Relaxed structures: P-3m1 Sc2C(0001) on P63mc GaN(11-20)

6 cells of Sc2C(0001) on 2 of GaN(11-20), with [1-100] along [1-100]; the film is strained by +4.0% and −4.2% in the plane and +0.4% along its normal. The learned potential PET-MAD placed the film on the substrate, for up to three pairs of terminations. DFT then relaxed up to 6 Å on each side of the interface, with the rest of the substrate held and the rest of the film rigid, and the same atoms of each slab alone.

The interface (18 C, 48 Ga, 48 N and 36 Sc atoms), relaxed in r2SCAN+rVV10:
150
Lattice="0 5.512 0 -10.3655 0 0 0 0 46.08" pbc="T T F"
N -7.115 0.934 6.678
N -1.933 0.934 6.678
N -9.708 4.575 6.679
N -4.525 4.575 6.679
Ga -5.309 0.725 6.906
Ga -0.126 0.725 6.906
Ga -7.901 4.783 6.904
Ga -2.718 4.783 6.904
Ga -7.774 1.857 8.227
Ga -2.591 1.857 8.227
Ga -5.184 3.653 8.226
Ga -0.002 3.653 8.226
N -9.723 1.835 8.265
N -4.54 1.835 8.265
N -7.133 3.675 8.265
N -1.95 3.675 8.265
N -7.143 0.927 9.854
Ga -5.188 0.911 9.882
N -1.96 0.927 9.854
Ga -0.005 0.911 9.882
N -9.734 4.583 9.854
Ga -7.779 4.6 9.882
N -4.551 4.583 9.854
Ga -2.597 4.6 9.882
N -9.727 1.837 11.449
Ga -7.774 1.837 11.449
N -4.544 1.837 11.449
Ga -2.592 1.837 11.449
N -7.135 3.675 11.449
Ga -5.183 3.675 11.449
N -1.953 3.675 11.449
Ga 0 3.675 11.449
N -7.135 0.919 13.04
Ga -5.183 0.919 13.04
N -1.953 0.919 13.04
Ga 0 0.919 13.04
N -9.727 4.593 13.04
Ga -7.774 4.593 13.04
N -4.544 4.593 13.04
Ga -2.592 4.593 13.04
N -9.727 1.837 14.631
Ga -7.774 1.837 14.631
N -4.544 1.837 14.631
Ga -2.592 1.837 14.631
N -7.135 3.675 14.631
Ga -5.183 3.675 14.631
N -1.953 3.675 14.631
Ga 0 3.675 14.631
N -7.135 0.919 16.223
Ga -5.183 0.919 16.223
N -1.953 0.919 16.223
Ga 0 0.919 16.223
N -9.727 4.593 16.223
Ga -7.774 4.593 16.223
N -4.544 4.593 16.223
Ga -2.592 4.593 16.223
N -9.727 1.837 17.814
Ga -7.774 1.837 17.814
N -4.544 1.837 17.814
Ga -2.592 1.837 17.814
N -7.135 3.675 17.814
Ga -5.183 3.675 17.814
N -1.953 3.675 17.814
Ga 0 3.675 17.814
Ga -10.351 0.91 19.437
N -7.152 0.918 19.399
Ga -5.201 0.917 19.356
N -1.93 0.913 19.387
N -9.722 4.578 19.413
Ga -7.772 4.585 19.422
N -4.542 4.612 19.374
Ga -2.587 4.597 19.413
N -4.503 1.89 20.863
Ga -5.192 3.684 20.943
Ga -7.802 1.831 21.003
Ga -2.561 1.844 20.96
Ga -10.361 3.65 20.994
N -7.144 3.662 21.029
N -1.936 3.679 21.014
N -9.751 1.797 21.099
Ga -5.131 0.946 22.37
N -4.488 4.664 22.445
N -7.08 0.868 22.487
N -1.992 0.931 22.565
N -9.741 4.54 22.609
Ga -2.545 4.575 22.64
Ga -7.78 4.571 22.667
Ga -0.03 0.883 22.769
N -4.779 2.02 23.956
Ga -10.351 3.503 24.117
Ga -5.097 3.992 24.112
Ga -6.9 1.731 24.195
Ga -2.816 1.718 24.151
N -2.001 3.739 24.372
N -7.216 3.771 24.352
N -10.017 1.597 24.583
Sc -4.857 2.284 26.149
Sc -8.469 2.514 26.094
Sc -6.659 5.075 26.106
Sc -3.107 5.055 26.087
Sc -10.092 5.417 26.118
Sc -1.377 2.484 26.194
C -8.388 0.579 27.391
C -4.876 0.551 27.447
C -1.421 0.565 27.436
C -6.644 3.339 27.478
C -3.131 3.323 27.465
C -10.076 3.379 27.463
Sc -6.64 1.435 28.547
Sc -3.155 1.422 28.586
Sc -10.068 1.498 28.618
Sc -4.893 4.183 28.58
Sc -8.359 4.255 28.6
Sc -1.422 4.253 28.63
Sc -8.344 0.628 31.71
Sc -4.888 0.628 31.71
Sc -1.433 0.628 31.71
Sc -10.071 3.384 31.71
Sc -6.616 3.384 31.71
Sc -3.161 3.384 31.71
C -10.071 1.528 32.947
C -6.616 1.528 32.947
C -3.161 1.528 32.947
C -8.343 4.284 32.947
C -4.888 4.284 32.947
C -1.433 4.284 32.947
Sc -8.344 2.431 34.185
Sc -4.889 2.431 34.185
Sc -1.433 2.431 34.185
Sc -10.071 5.187 34.185
Sc -6.616 5.187 34.185
Sc -3.161 5.187 34.185
Sc -10.063 2.05 37.113
Sc -6.608 2.05 37.113
Sc -3.153 2.05 37.113
Sc -8.335 4.806 37.113
Sc -4.88 4.806 37.113
Sc -1.425 4.806 37.113
C -10.063 0.203 38.387
C -6.608 0.203 38.387
C -3.153 0.203 38.387
C -8.336 2.959 38.387
C -4.881 2.959 38.387
C -1.425 2.959 38.387
Sc -8.336 1.094 39.555
Sc -4.881 1.094 39.555
Sc -1.426 1.094 39.555
Sc -10.064 3.85 39.555
Sc -6.609 3.85 39.555
Sc -3.153 3.85 39.555

The strained slab of P-3m1 Sc2C(0001) alone (18 C and 36 Sc atoms), relaxed in r2SCAN+rVV10:
54
Lattice="0 5.512 0 -10.3655 0 0 0 0 26.88" pbc="T T F"
Sc -8.344 2.5 6.797
Sc -4.889 2.5 6.797
Sc -1.433 2.5 6.797
Sc -10.071 5.256 6.797
Sc -6.616 5.256 6.797
Sc -3.161 5.256 6.797
C -8.344 0.636 7.893
C -4.889 0.636 7.893
C -1.433 0.636 7.893
C -10.071 3.392 7.893
C -6.616 3.392 7.893
C -3.161 3.392 7.893
Sc -10.071 1.558 9.227
Sc -6.616 1.558 9.227
Sc -3.161 1.558 9.227
Sc -8.344 4.314 9.227
Sc -4.888 4.314 9.227
Sc -1.433 4.314 9.227
Sc -8.341 0.978 12.204
Sc -4.885 0.978 12.204
Sc -1.43 0.978 12.204
Sc -10.068 3.734 12.204
Sc -6.613 3.734 12.204
Sc -3.158 3.734 12.204
C -10.068 1.878 13.44
C -6.613 1.878 13.44
C -3.158 1.878 13.44
C -8.34 4.635 13.44
C -4.885 4.635 13.44
C -1.43 4.635 13.44
Sc -10.068 0.025 14.678
Sc -6.613 0.025 14.678
Sc -3.158 0.025 14.678
Sc -8.341 2.781 14.678
Sc -4.886 2.781 14.678
Sc -1.431 2.781 14.678
Sc -10.06 2.4 17.607
Sc -6.605 2.4 17.607
Sc -3.15 2.4 17.607
Sc -8.332 5.156 17.607
Sc -4.877 5.156 17.607
Sc -1.422 5.156 17.607
C -10.06 0.554 18.88
C -6.605 0.554 18.88
C -3.15 0.554 18.88
C -8.333 3.31 18.88
C -4.878 3.31 18.88
C -1.422 3.31 18.88
Sc -8.333 1.444 20.048
Sc -4.878 1.444 20.048
Sc -1.423 1.444 20.048
Sc -10.061 4.2 20.048
Sc -6.606 4.2 20.048
Sc -3.15 4.2 20.048
